Relaxed surfaces of NaFePO4 (Pnma)

Miller indices refer to the conventional cell with roughly a = 9.0 Å, b = 6.9 Å, c = 5.0 Å. A slab's termination, or an adsorbate's site, needn't be the most stable one. Unless it was free, the lattice is the bulk crystal's, which may come from another functional.

A (110) slab (8 Fe, 8 Na, 32 O and 8 P atoms), relaxed in r2SCAN+rVV10 with the first 26 atoms held:
56
Lattice="4.9933 0 0 0 11.2438 0 0 0 26.3531" pbc="T T F"
O 3.779 9.389 11.089
Na 0.139 3.525 11.275
O 2.711 3.518 11.28
P 2.333 8.96 11.418
O 3.399 1.13 11.529
Fe 0 0 11.82
Fe 2.497 5.622 11.82
O 1.594 10.113 12.111
P 2.66 2.284 12.223
O 2.282 7.726 12.36
Na 4.855 7.719 12.366
O 1.215 1.855 12.551
O 0.902 5.044 12.835
O 3.399 2.651 13.518
O 3.711 5.84 13.802
Na 2.358 11.22 13.987
O 4.779 11.213 13.993
P 0.164 5.411 14.13
O 4.091 8.825 14.242
Fe 0 2.073 14.533
Fe 2.497 7.695 14.533
O 0.902 6.565 14.824
P 4.83 9.979 14.936
O 0.214 4.177 15.073
Na 2.635 4.17 15.079
O 1.282 9.55 15.264
O 1.021 0.666 7.46
O 3.889 1.819 8.446
Na 2.262 6.911 8.417
P 0.288 1.201 8.63
O 3.806 4.954 8.741
O 4.678 7.314 8.699
Fe 2.752 3.308 9.128
Na 2.636 0.188 9.436
Fe 4.914 9.175 9.413
O 1.148 2.189 9.487
P 4.694 5.955 9.5
O 0.072 11.151 9.627
O 1.12 5.445 9.741
O 1.732 8.629 10.037
O 4.039 6.256 10.863
O 1.543 1.439 15.49
O 4.228 10.309 16.316
O 3.616 2.249 16.612
O 2.569 7.787 16.726
P 2.197 1.739 16.853
O 3.645 5.505 16.866
Na 0.139 7.506 16.917
Fe 2.418 9.763 16.94
Fe 0.255 4.385 17.226
O 1.309 2.74 17.613
O 2.181 0.381 17.654
P 2.784 6.493 17.724
Na 4.758 0.783 17.936
O 1.392 5.876 17.907
O 3.517 7.028 18.894

A (110) slab (12 Fe, 12 Na, 48 O and 12 P atoms), relaxed in r2SCAN+rVV10 with the first 38 atoms held:
84
Lattice="4.9933 0 0 0 11.2438 0 0 0 31.7779" pbc="T T F"
P 2.66 2.284 12.223
O 2.282 7.726 12.36
Na 4.855 7.719 12.366
O 1.215 1.855 12.551
O 0.902 5.044 12.835
O 3.399 2.651 13.518
O 3.711 5.84 13.802
Na 2.358 11.22 13.987
O 4.779 11.213 13.993
P 0.164 5.411 14.13
O 4.091 8.825 14.242
Fe 0 2.073 14.533
Fe 2.497 7.695 14.533
O 0.902 6.565 14.824
P 4.83 9.979 14.936
O 0.214 4.177 15.073
Na 2.635 4.17 15.079
O 1.282 9.55 15.264
O 1.594 1.496 15.547
O 4.091 10.346 16.231
O 3.779 2.292 16.514
Na 0.139 7.671 16.699
O 2.711 7.664 16.705
P 2.333 1.862 16.842
O 3.399 5.277 16.954
Fe 0 4.146 17.245
Fe 2.497 9.768 17.245
O 1.594 3.016 17.536
P 2.66 6.43 17.648
O 2.282 0.629 17.785
Na 4.855 0.621 17.791
O 1.215 6.001 17.976
O 0.902 9.191 18.26
O 3.399 6.797 18.943
O 3.711 9.987 19.227
Na 2.358 4.123 19.412
O 4.779 4.115 19.417
P 0.164 9.557 19.555
O 1.044 0.607 7.463
O 3.936 1.817 8.434
Na 2.302 6.935 8.46
P 0.326 1.18 8.624
O 3.853 4.969 8.745
O 4.743 7.336 8.769
Fe 2.818 3.306 9.126
Na 2.671 0.154 9.386
O 1.206 2.174 9.454
P 4.726 5.961 9.537
Fe 4.987 9.168 9.539
O 0.091 11.16 9.651
O 1.15 5.443 9.784
O 1.914 8.718 9.997
O 4.044 6.237 10.887
Na 0.233 3.507 11.14
O 2.726 3.526 11.281
O 3.893 9.391 11.284
P 2.407 8.978 11.443
O 3.388 1.127 11.525
Fe 0.02 0.046 11.807
Fe 2.481 5.603 11.837
O 1.608 10.106 12.09
O 4.105 1.736 19.688
Fe 4.977 6.239 19.941
Fe 2.517 0.551 19.97
P 4.904 2.863 20.334
O 0.892 10.714 20.253
O 1.396 2.45 20.494
O 0.229 8.315 20.497
Na 2.729 8.334 20.638
O 1.547 5.605 20.891
O 4.41 3.123 21.78
O 3.646 6.398 21.994
O 2.588 0.681 22.127
Fe 2.491 2.672 22.239
P 2.229 5.88 22.241
O 3.703 9.667 22.324
Na 0.175 0.442 22.391
Fe 0.321 8.534 22.653
O 2.246 4.505 23.009
O 1.356 6.871 23.033
P 2.822 10.66 23.154
Na 4.799 4.905 23.318
O 1.439 10.023 23.344
O 3.54 11.233 24.315
